Relaxed structures from a DFT study of interstitial H near the interface of amorphous HfO2 on amorphous InGaZn4O7

They can include metastable forms and reference structures, such as a clean host or a free molecule. Learned potentials proposed many of the starting structures, and made any amorphous part.

A periodic cell (Ga11HHf40In11O157Zn44, net moment 1 μB), relaxed in HSE06:
264
Lattice="11 0 0 0 11 0 0 0 26.5684" pbc="T T T"
O 4.375 8.609 0.109
O 10.932 7.101 0.524
O 2.939 6.466 0.639
In 1.483 2.493 0.846
O 6.764 8.959 0.896
O 9.711 9.487 0.853
Zn 7.341 7.096 1.099
Zn 0.157 10.776 1.052
O 6.172 5.538 1.294
Zn 5.915 1.777 1.397
O 1.282 4.456 1.447
Zn 2.863 8.361 1.437
O 1.868 9.962 1.461
O 5.162 10.968 1.493
In 7.983 10.493 1.555
O 10.882 1.566 2.008
Zn 4.429 6.022 1.951
Zn 3.326 0.057 2.155
Zn 10.177 7.91 2.165
O 7.833 1.417 2.268
O 2.642 1.86 2.461
Zn 5.539 9.147 2.501
O 5.421 3.214 2.558
Ga 9.317 2.346 2.748
O 8.917 4.107 2.65
Zn 6.936 4.355 2.672
O 8.44 7.227 2.763
O 4.237 7.8 2.852
Zn 1.497 5.164 3.188
O 3.477 5.408 3.585
O 0.135 6.502 3.627
O 7.065 9.942 3.555
Zn 1.002 1.841 3.714
In 3.765 3.204 3.717
O 10.274 9.163 3.893
O 4.015 10.57 3.996
In 9.075 5.682 4.095
Zn 5.812 0.232 4.38
O 1.752 3.525 4.41
Zn 8.231 8.646 4.395
O 9.981 1.871 4.482
O 7.125 4.867 4.586
Ga 3.634 7.037 4.584
O 2.206 8.35 4.557
Ga 0.421 7.947 4.745
Zn 10.155 10.932 4.711
O 5.047 2.075 5.024
O 1.3 0.296 5.088
Ga 2.761 10.023 5.152
Zn 6.409 3.358 5.475
O 8.312 7.175 5.651
O 5.083 7.391 5.664
O 10.087 4.953 5.834
Zn 1.083 4.677 5.882
Zn 6.561 6.146 6.033
Zn 9.607 3.055 6.082
O 8.94 10.409 6.118
O 2.425 6.09 6.213
O 6.048 10.847 6.37
Ga 1.225 1.336 6.644
O 0.123 7.925 6.553
O 7.812 2.415 6.723
Zn 5.411 8.978 6.719
Zn 4.713 1.309 6.761
Ga 7.722 0.506 6.935
O 0.504 2.982 6.91
O 5.444 4.537 6.872
O 3.321 9.485 6.863
In 9.519 6.552 7.298
O 2.892 1.115 7.404
Zn 3.761 5.289 7.395
Zn 10.233 9.557 7.353
Zn 2.036 7.674 7.504
O 0.162 0.287 7.726
O 7.738 5.5 8.008
O 6.42 8.341 8.343
In 6.669 3.644 8.396
Ga 2.698 10.45 8.449
O 5.293 2.033 8.485
O 7.735 0.268 8.75
Zn 0.715 3.884 8.685
O 10.751 5.568 8.728
O 2.692 4.141 8.839
O 3.558 6.91 8.774
O 9.457 8.388 8.752
O 1.512 9.074 8.841
Zn 3.38 2.345 9.205
Zn 4.703 8.359 9.394
Ga 0.291 0.928 9.45
Zn 5.758 0.554 9.63
In 6.837 6.447 9.599
O 4.233 10.237 9.572
O 2.09 0.759 9.844
O 10.768 2.611 9.832
In 7.755 9.35 9.755
O 5.454 4.877 10.034
In 3.466 5.525 10.326
In 10.985 8.954 10.283
Zn 8.274 1.336 10.423
O 7.431 3.11 10.411
Ga 10.336 5.92 10.448
O 10.157 10.89 10.412
O 6.02 7.905 10.846
O 8.51 6.082 10.924
O 4.167 2.009 11.027
O 0.528 7.141 11.094
O 6.927 10.957 11.098
Zn 5.622 3.315 11.358
O 8.927 8.852 11.477
In 3.357 10.893 11.492
Zn 8.481 4.24 11.633
H 1.424 4.479 11.669
Zn 10.735 2.566 11.778
O 2.387 4.417 11.829
O 10.625 4.576 11.751
O 1.618 9.759 11.944
O 3.689 6.756 12.15
Zn 2.048 7.891 12.184
Zn 9.38 10.604 12.229
O 9.066 1.6 12.319
Zn 2.815 2.487 12.407
Zn 8.288 7.397 12.549
Ga 5.15 7.882 12.539
O 4.702 9.67 12.583
Zn 6.347 10.768 12.935
O 1.017 1.817 12.971
O 5.125 4.013 13.153
Zn 0.159 5.657 13.303
O 6.538 7.03 13.431
O 3.723 0.895 13.457
O 8.191 4.108 13.551
Zn 3.475 5.118 13.609
Zn 1.041 10.849 13.68
O 6.518 1.622 13.801
O 1.343 7.134 13.814
Ga 8.248 2.277 13.884
Zn 6.488 5.084 13.946
O 9.53 6.676 13.948
O 10.169 10 13.879
O 2.92 3.217 14.324
O 7.135 9.595 14.299
Zn 10.722 8.2 14.417
Zn 4.043 10.23 14.616
Hf 4.784 2.236 14.688
O 10.842 4.26 14.723
O 4.477 8.195 14.762
O 2.138 9.708 14.913
Hf 1.102 2.698 14.966
O 9.271 1.533 15.215
O 3.048 5.741 15.433
Hf 8.706 10.337 15.383
Hf 9.201 5.252 15.461
Hf 2.546 7.704 15.468
Hf 6.469 7.856 15.541
O 0.971 0.871 15.588
O 7.215 5.892 15.625
O 4.731 0.694 16.024
O 5.041 3.759 16.045
O 8.45 8.346 16.116
O 8.122 3.746 16.249
O 0.617 7.906 16.203
O 7.488 0.463 16.542
O 10.24 9.987 16.595
O 1.8 3.309 16.779
Hf 1.286 10.3 16.881
O 5.338 6.576 17.024
O 5.844 9.108 17.02
Hf 3.334 4.633 17.13
O 9.765 6.04 17.201
O 2.867 8.794 17.216
Hf 8.673 2.051 17.261
Hf 6.531 4.714 17.4
Hf 10.07 8.058 17.5
Hf 5.808 0.081 17.675
O 1.916 0.727 18.077
O 10.192 3.51 18.057
Hf 4.442 7.933 18.203
O 10.127 1.028 18.285
O 2.934 6.243 18.298
O 7.199 2.885 18.357
Hf 0.865 2.321 18.505
O 4.831 4.268 18.502
O 0.271 9.438 18.659
O 7.614 5.8 18.756
O 8.697 8.687 18.914
O 7.486 0.335 18.987
O 4.715 9.883 18.977
O 5.05 1.486 19.209
O 2.279 3.815 19.179
Hf 9.479 5.08 19.213
O 0.304 6.922 19.35
Hf 9.338 10.612 19.582
O 5.605 7.435 19.838
Hf 4.139 3.225 20.092
Hf 1.813 5.689 20.078
Hf 7.169 1.988 20.343
Hf 7.625 7.703 20.304
O 8.611 3.631 20.398
Hf 1.038 8.767 20.374
O 0.605 2.001 20.507
O 2.74 7.574 20.612
O 2.366 10.314 20.557
Hf 4.32 10.971 20.561
O 10.914 4.684 20.705
O 8.959 1.129 20.848
O 8.959 6.413 20.912
O 5.85 3.417 21.102
O 10.85 10.344 21.061
O 3.297 1.665 21.183
O 3.517 4.974 21.178
O 8.324 9.519 21.279
O 6.129 0.509 21.42
Hf 9.998 2.733 21.571
Hf 4.659 7.399 21.676
Hf 1.55 0.708 21.839
O 4.677 9.452 21.904
O 10.926 7.993 22.06
O 6.68 7.994 22.158
O 1.369 5.945 22.297
Hf 10.189 5.901 22.459
O 5.709 5.89 22.622
O 7.793 2.525 22.651
Hf 6.56 10.046 22.728
Hf 9.852 9.859 22.849
O 10.814 1.165 22.934
O 1.695 3.258 22.966
Hf 6.505 4.077 22.962
O 1.62 9.721 22.999
Hf 2.917 4.682 23.133
O 10.261 3.952 23.178
O 8.24 5.497 23.409
O 3.529 7.266 23.353
Hf 1.503 7.711 23.458
O 4.587 3.489 23.62
O 8.256 10.889 23.551
O 2.334 0.991 23.774
O 8.804 8.275 23.779
Hf 7.082 7.078 24.093
O 5.708 0.586 24.214
O 10.923 6.72 24.449
Hf 0.516 2.462 24.494
O 6.034 8.889 24.492
Hf 7.724 1.51 24.643
O 10.767 9.656 24.72
Hf 4.039 1.882 24.839
O 2.423 5.675 24.848
O 7.162 3.584 24.947
Zn 9.115 4.142 24.88
Hf 1.827 10.428 24.995
O 9.514 2.1 25.084
O 5.569 6.113 25.234
O 2.125 8.406 25.269
Hf 3.878 7.154 25.463
O 2.38 2.899 25.587
Hf 9.829 8.092 25.634
O 3.65 0.023 25.738
O 10.962 4.107 25.712
O 8.173 6.987 25.891
O 0.797 0.875 26.032
Hf 5.542 10.176 26.061
O 7.269 0.381 26.297
O 5.106 2.589 26.345
Zn 5.891 4.397 26.252
Hf 1.073 5.624 26.398

A periodic cell (Ga11HHf40In11O157Zn44, charge -1), relaxed in HSE06:
264
Lattice="11 0 0 0 11 0 0 0 26.5684" pbc="T T T"
O 4.37 8.583 0.114
O 10.933 7.083 0.549
O 2.923 6.448 0.639
In 1.474 2.492 0.809
O 6.751 8.93 0.905
O 9.695 9.467 0.896
Zn 0.135 10.767 1.031
Zn 7.328 7.067 1.103
O 6.151 5.513 1.315
Zn 5.898 1.749 1.392
O 1.268 4.443 1.432
Zn 2.84 8.34 1.427
O 1.842 9.939 1.461
O 5.147 10.939 1.499
In 7.96 10.47 1.566
O 10.864 1.562 1.998
Zn 4.406 6.01 1.956
Zn 3.305 0.038 2.133
Zn 10.154 7.892 2.18
O 7.819 1.393 2.28
O 2.626 1.849 2.433
Zn 5.511 9.115 2.492
O 5.41 3.178 2.573
O 8.887 4.087 2.679
Zn 6.908 4.336 2.695
Ga 9.299 2.327 2.75
O 8.418 7.204 2.777
O 4.203 7.778 2.866
Zn 1.473 5.133 3.181
O 3.454 5.377 3.584
O 7.025 9.917 3.562
Zn 0.988 1.817 3.685
In 3.743 3.175 3.713
O 0.111 6.46 3.655
O 10.254 9.126 3.916
O 3.963 10.563 3.992
In 9.038 5.667 4.116
Zn 5.76 0.183 4.4
O 1.729 3.491 4.409
Zn 8.201 8.646 4.42
O 9.961 1.849 4.484
O 7.084 4.856 4.613
Ga 3.594 6.998 4.606
O 2.176 8.327 4.568
Zn 10.143 10.911 4.699
Ga 0.399 7.907 4.768
O 5.021 2.05 5.026
O 1.259 0.27 5.054
Ga 2.726 10.004 5.156
Zn 6.372 3.338 5.486
O 8.285 7.162 5.657
O 5.043 7.365 5.684
Zn 1.048 4.64 5.895
O 10.042 4.92 5.851
Zn 9.57 3.018 6.093
Zn 6.515 6.127 6.07
O 8.871 10.388 6.064
O 2.381 6.061 6.183
O 5.987 10.815 6.387
Ga 1.194 1.306 6.617
O 0.087 7.902 6.574
O 7.764 2.393 6.705
Zn 4.69 1.313 6.779
Zn 5.304 8.93 6.822
Ga 7.666 0.484 6.911
O 0.476 2.953 6.914
O 5.344 4.484 6.871
O 3.267 9.45 6.869
O 2.867 1.072 7.32
In 9.46 6.528 7.308
Zn 10.154 9.544 7.309
Zn 3.694 5.296 7.444
Zn 2.021 7.673 7.52
O 0.112 0.249 7.669
O 7.606 5.541 7.967
In 6.55 3.691 8.433
O 6.252 8.334 8.438
O 5.226 2.041 8.516
Ga 2.695 10.448 8.463
O 7.716 0.264 8.717
Zn 0.565 3.806 8.748
O 10.655 5.527 8.724
O 3.497 6.874 8.724
O 9.346 8.382 8.695
O 2.552 4.151 8.897
O 1.499 9.07 8.867
Zn 3.309 2.384 9.254
Ga 0.252 0.925 9.395
Zn 5.808 0.582 9.647
In 6.754 6.498 9.606
O 4.233 10.28 9.6
O 2.06 0.792 9.728
O 10.386 2.499 9.688
Zn 4.56 8.329 9.665
In 7.699 9.38 9.817
O 5.342 4.956 10.032
In 10.873 8.906 10.192
Zn 8.444 1.478 10.285
O 7.358 3.165 10.385
In 3.286 5.578 10.383
O 10.181 10.853 10.369
Ga 10.291 5.903 10.459
O 8.452 6.088 10.863
O 0.532 7.135 11.007
O 6.326 8.045 10.953
O 7.055 0.076 11.089
O 4.111 2.125 11.072
H 1.509 2.721 11.081
Zn 5.583 3.397 11.363
In 3.391 0.091 11.523
O 3.79 7.422 11.472
O 9.001 8.872 11.462
Zn 8.494 4.236 11.626
O 10.502 4.557 11.717
Zn 10.933 2.605 11.77
Zn 2.059 8.077 12
O 1.678 9.955 11.953
O 9.16 1.687 12.244
O 2.471 4.925 12.191
Zn 9.403 10.673 12.187
Zn 2.601 2.797 12.356
Zn 8.228 7.406 12.467
Ga 5.191 8.091 12.54
O 4.816 9.884 12.535
Zn 6.454 10.864 12.923
Zn 0.651 5.555 13.028
O 5.192 4.045 13.18
O 0.865 1.763 13.394
O 6.453 7.054 13.447
O 3.725 0.996 13.49
O 8.229 4.14 13.563
Zn 1.027 10.845 13.611
O 1.434 7.324 13.652
O 6.572 1.668 13.775
Ga 8.313 2.301 13.807
Zn 3.564 5.059 13.8
O 9.498 6.718 13.837
O 10.181 10.02 13.845
Zn 6.532 5.104 14.007
Zn 10.703 8.164 14.255
O 7.189 9.615 14.284
O 2.933 3.236 14.353
Hf 4.821 2.288 14.646
O 4.447 8.353 14.631
Zn 4.06 10.372 14.622
O 0.02 4.434 14.673
Hf 1.113 2.823 15.11
O 2.082 10.026 15.066
O 9.259 1.517 15.157
Hf 9.3 5.341 15.336
Hf 2.514 7.863 15.36
Hf 8.767 10.35 15.383
O 3.101 5.933 15.45
Hf 6.525 7.902 15.497
O 7.287 5.951 15.63
O 4.814 0.783 16.031
O 5.142 3.877 15.979
O 0.592 7.832 16.055
O 8.468 8.376 16.13
O 8.265 3.812 16.229
O 0.725 1.353 16.363
O 7.605 0.433 16.636
O 10.32 10 16.578
O 2.016 3.518 16.857
O 5.329 6.558 16.992
O 5.846 9.127 16.966
Hf 1.325 10.424 17.027
Hf 3.507 4.831 17.139
Hf 8.829 2.092 17.192
O 9.8 6.05 17.156
O 2.874 8.786 17.175
Hf 6.646 4.691 17.361
Hf 10.136 8.054 17.444
Hf 5.863 0.103 17.68
O 10.29 3.514 18.049
Hf 4.472 7.96 18.16
O 2.138 0.675 18.316
O 7.274 2.801 18.272
O 10.1 0.997 18.385
Hf 0.992 2.297 18.388
O 3.028 6.296 18.45
O 4.932 4.252 18.499
O 0.412 9.349 18.61
O 7.671 5.796 18.745
O 8.791 8.634 18.937
O 4.719 9.894 18.943
O 7.407 0.209 19.101
O 5.1 1.497 19.224
Hf 9.562 5.099 19.18
O 2.296 3.79 19.302
O 0.297 6.828 19.345
Hf 9.286 10.602 19.61
O 5.609 7.434 19.825
Hf 4.166 3.214 20.075
Hf 1.817 5.641 20.149
Hf 7.172 1.968 20.318
O 8.643 3.594 20.343
Hf 7.648 7.662 20.287
Hf 1.036 8.735 20.399
O 0.606 1.967 20.463
O 2.386 10.255 20.645
Hf 4.332 10.951 20.555
O 10.912 4.662 20.738
O 2.663 7.536 20.795
O 8.927 1.099 20.894
O 8.949 6.362 20.934
O 10.833 10.295 21.041
O 5.878 3.405 21.105
O 3.326 1.648 21.174
O 3.568 4.978 21.238
O 8.313 9.48 21.307
O 6.113 0.507 21.459
Hf 10.022 2.707 21.517
Hf 4.676 7.329 21.675
Hf 1.554 0.727 21.803
O 4.715 9.4 21.865
O 10.927 7.913 22.058
O 6.698 7.934 22.157
O 1.37 5.843 22.349
Hf 10.179 5.856 22.476
O 7.794 2.5 22.682
O 5.738 5.855 22.666
Hf 6.588 9.995 22.692
O 10.818 1.119 22.927
O 1.69 3.153 22.904
Hf 9.898 9.821 22.871
Hf 6.504 4.027 22.981
O 1.485 9.676 23.023
O 10.271 3.889 23.175
Hf 2.904 4.58 23.152
O 3.583 7.282 23.385
Hf 1.55 7.65 23.423
O 8.263 5.449 23.452
O 4.593 3.428 23.622
O 8.272 10.836 23.562
O 2.364 0.915 23.757
O 8.842 8.216 23.78
Hf 7.093 7.045 24.096
O 5.706 0.56 24.243
Hf 0.491 2.43 24.468
O 10.963 6.7 24.48
O 6.064 8.865 24.492
Hf 7.731 1.464 24.629
Hf 4.037 1.819 24.838
O 2.45 5.639 24.841
O 10.715 9.688 24.801
Zn 9.104 4.097 24.88
O 7.147 3.535 24.978
Hf 1.798 10.389 24.989
O 9.513 2.065 25.102
O 5.584 6.09 25.264
O 2.115 8.372 25.254
O 2.364 2.887 25.526
Hf 3.89 7.124 25.466
Hf 9.839 8.065 25.644
O 10.96 4.086 25.704
O 3.635 10.98 25.753
O 8.177 6.975 25.91
O 0.805 0.869 26.036
Hf 5.541 10.147 26.052
O 7.256 0.361 26.312
Zn 5.873 4.361 26.265
O 5.051 2.571 26.37
Hf 1.065 5.62 26.37

A periodic cell (Ga11HHf40In11O157Zn44, charge -1), relaxed in HSE06:
264
Lattice="11 0 0 0 11 0 0 0 26.5684" pbc="T T T"
O 4.382 8.61 0.124
O 10.941 7.105 0.55
O 2.941 6.469 0.655
In 1.458 2.503 0.857
O 6.766 8.949 0.908
O 9.703 9.484 0.88
Zn 7.345 7.085 1.114
Zn 0.14 10.78 1.056
O 6.166 5.531 1.321
Zn 5.91 1.774 1.411
Zn 2.858 8.361 1.442
O 1.863 9.964 1.432
O 1.276 4.465 1.461
O 5.162 10.963 1.511
In 7.974 10.485 1.582
O 10.864 1.564 2.034
Zn 4.42 6.021 1.971
Zn 3.313 0.062 2.14
Zn 10.16 7.902 2.185
O 7.821 1.407 2.306
O 2.62 1.861 2.473
Zn 5.53 9.126 2.501
O 5.403 3.205 2.578
O 8.899 4.096 2.69
Zn 6.916 4.348 2.707
Ga 9.303 2.337 2.794
O 8.431 7.216 2.788
O 4.216 7.798 2.87
Zn 1.477 5.156 3.206
O 3.459 5.401 3.6
O 7.045 9.929 3.567
Zn 0.989 1.836 3.737
In 3.746 3.199 3.736
O 0.117 6.483 3.662
O 10.272 9.156 3.901
O 3.962 10.577 3.987
In 9.046 5.676 4.134
Zn 5.761 0.224 4.364
O 1.734 3.521 4.431
Zn 8.227 8.668 4.45
O 9.977 1.864 4.522
O 7.097 4.854 4.619
Ga 3.607 7.023 4.61
O 2.187 8.345 4.583
Zn 10.171 10.922 4.742
Ga 0.402 7.935 4.769
O 5.012 2.076 5.043
O 1.275 0.294 5.121
Ga 2.741 10.024 5.174
Zn 6.394 3.338 5.515
O 8.285 7.166 5.671
O 5.06 7.366 5.673
Zn 1.052 4.67 5.907
O 10.052 4.935 5.867
Zn 6.535 6.126 6.085
O 8.934 10.36 6.109
Zn 9.574 3.032 6.162
O 2.408 6.074 6.236
O 5.997 10.822 6.319
O 0.083 7.912 6.565
Ga 1.201 1.34 6.687
O 7.766 2.353 6.702
Zn 5.378 8.957 6.739
Zn 4.7 1.306 6.792
Ga 7.682 0.443 6.902
O 5.415 4.515 6.899
O 3.323 9.491 6.869
O 0.486 2.996 6.955
In 9.475 6.56 7.33
O 2.875 1.121 7.399
Zn 10.243 9.57 7.415
Zn 3.756 5.304 7.481
Zn 1.998 7.621 7.539
O 0.12 0.327 7.768
O 7.693 5.466 8.009
O 6.359 8.234 8.309
O 5.245 2.017 8.534
In 6.582 3.645 8.47
Ga 2.699 10.41 8.473
O 7.56 0.062 8.665
Zn 0.754 3.97 8.711
O 10.701 5.577 8.745
O 2.731 4.188 8.842
O 3.496 6.905 8.825
O 9.433 8.37 8.766
O 1.468 9.041 8.797
H 9.378 2.056 9.189
Zn 3.257 2.326 9.235
Zn 4.668 8.328 9.432
Ga 0.262 1.03 9.495
Zn 5.802 0.484 9.583
In 6.76 6.448 9.581
O 4.264 10.213 9.581
O 2.113 0.623 9.81
In 7.739 9.306 9.806
O 5.339 4.958 10.038
O 0.595 2.696 10.106
Zn 8.325 1.46 10.289
In 0.005 8.962 10.312
In 3.307 5.535 10.441
O 7.256 3.188 10.493
Ga 10.272 5.941 10.47
O 10.27 10.873 10.463
O 6.139 8.031 10.825
O 8.428 6.154 10.878
O 7.038 0.072 11.091
O 3.994 2.147 11.078
O 0.527 7.129 11.093
Zn 5.504 3.383 11.387
In 3.351 0.006 11.519
O 8.96 8.89 11.499
Zn 8.382 4.299 11.652
O 10.368 4.592 11.741
Zn 10.758 2.672 11.834
O 3.744 6.998 11.982
O 1.645 9.817 11.986
O 2.296 4.695 12.113
Zn 2.085 7.971 12.173
Zn 9.373 10.688 12.204
O 9.097 1.682 12.301
Zn 2.643 2.732 12.367
Zn 8.306 7.414 12.537
Ga 5.206 8.004 12.494
O 4.766 9.785 12.553
Zn 6.401 10.854 12.908
O 1.008 1.847 13.072
Zn 0.531 5.512 13.071
O 5.124 4.059 13.201
O 6.528 7.085 13.418
O 3.743 0.946 13.478
O 8.168 4.162 13.597
Zn 3.459 5.105 13.677
Zn 1.039 10.892 13.687
O 6.539 1.665 13.799
O 1.389 7.179 13.789
Ga 8.264 2.325 13.851
O 9.551 6.71 13.892
O 10.181 10.039 13.872
Zn 6.469 5.136 13.988
Zn 10.736 8.189 14.319
O 7.141 9.648 14.299
O 2.936 3.22 14.407
Zn 4.072 10.3 14.607
Hf 4.79 2.263 14.677
O 10.924 4.321 14.661
O 4.484 8.276 14.754
O 2.158 9.807 14.946
Hf 1.115 2.733 15.021
O 9.273 1.581 15.197
Hf 9.263 5.306 15.35
Hf 2.557 7.773 15.43
Hf 8.727 10.384 15.367
O 3.082 5.812 15.467
Hf 6.487 7.903 15.514
O 7.249 5.95 15.619
O 0.919 0.937 15.71
O 4.768 0.744 16.049
O 5.091 3.815 16.051
O 8.451 8.393 16.102
O 0.617 8.001 16.16
O 8.188 3.821 16.27
O 7.533 0.496 16.576
O 10.213 10.044 16.636
O 1.849 3.357 16.841
Hf 1.275 10.316 16.894
O 5.36 6.584 17.027
O 5.862 9.128 17.02
Hf 3.393 4.674 17.137
O 9.801 6.068 17.144
Hf 8.729 2.108 17.229
O 2.872 8.779 17.224
Hf 6.582 4.743 17.38
Hf 10.053 8.081 17.447
Hf 5.838 0.097 17.677
O 1.942 0.706 18.134
O 10.25 3.538 18.064
Hf 4.463 7.948 18.192
O 10.13 1.062 18.323
O 7.228 2.866 18.337
O 2.978 6.241 18.364
Hf 0.907 2.317 18.52
O 4.879 4.273 18.519
O 0.282 9.412 18.658
O 7.667 5.83 18.765
O 8.723 8.671 18.926
O 7.472 0.282 19.036
O 4.721 9.894 18.976
O 5.079 1.496 19.232
Hf 9.542 5.11 19.197
O 2.306 3.8 19.253
O 0.312 6.872 19.375
Hf 9.344 10.613 19.575
O 5.614 7.433 19.845
Hf 4.173 3.228 20.098
Hf 1.842 5.678 20.108
Hf 7.189 1.982 20.322
Hf 7.645 7.679 20.297
O 8.638 3.629 20.379
Hf 1.041 8.756 20.374
O 0.616 1.995 20.527
O 2.381 10.296 20.588
Hf 4.338 10.966 20.571
O 10.926 4.674 20.737
O 2.729 7.571 20.675
O 8.964 1.118 20.861
O 8.975 6.402 20.938
O 5.884 3.408 21.121
O 10.861 10.332 21.065
O 3.316 1.658 21.196
O 3.57 4.999 21.21
O 8.339 9.508 21.299
O 6.142 0.512 21.443
Hf 9.999 2.731 21.571
Hf 4.678 7.375 21.681
Hf 1.564 0.705 21.845
O 4.702 9.435 21.904
O 10.943 7.98 22.075
O 6.699 7.975 22.163
O 1.389 5.925 22.328
Hf 10.213 5.885 22.466
O 7.838 2.528 22.678
O 5.737 5.88 22.658
Hf 6.587 10.029 22.717
O 10.828 1.153 22.949
Hf 9.873 9.854 22.856
O 1.732 3.253 22.983
Hf 6.531 4.061 22.977
O 1.611 9.722 23.028
O 10.29 3.934 23.195
Hf 2.949 4.678 23.152
O 8.267 5.482 23.438
O 3.557 7.261 23.375
Hf 1.531 7.707 23.458
O 4.612 3.478 23.64
O 8.272 10.876 23.569
O 2.339 0.985 23.797
O 8.825 8.261 23.793
Hf 7.099 7.069 24.101
O 5.721 0.587 24.24
Hf 0.532 2.459 24.494
O 10.956 6.719 24.478
O 6.055 8.885 24.502
Hf 7.743 1.499 24.654
O 10.764 9.667 24.752
Hf 4.046 1.875 24.855
Zn 9.129 4.129 24.888
O 2.454 5.661 24.872
O 7.171 3.571 24.97
Hf 1.827 10.422 25.02
O 9.529 2.094 25.105
O 5.587 6.115 25.263
O 2.136 8.399 25.278
Hf 3.894 7.15 25.478
O 2.388 2.89 25.607
Hf 9.842 8.088 25.646
O 10.977 4.102 25.73
O 3.66 0.016 25.753
O 8.185 6.984 25.911
O 0.799 0.88 26.054
Hf 5.555 10.173 26.063
O 7.277 0.379 26.322
Zn 5.897 4.392 26.266
O 5.104 2.59 26.369
Hf 1.08 5.633 26.401
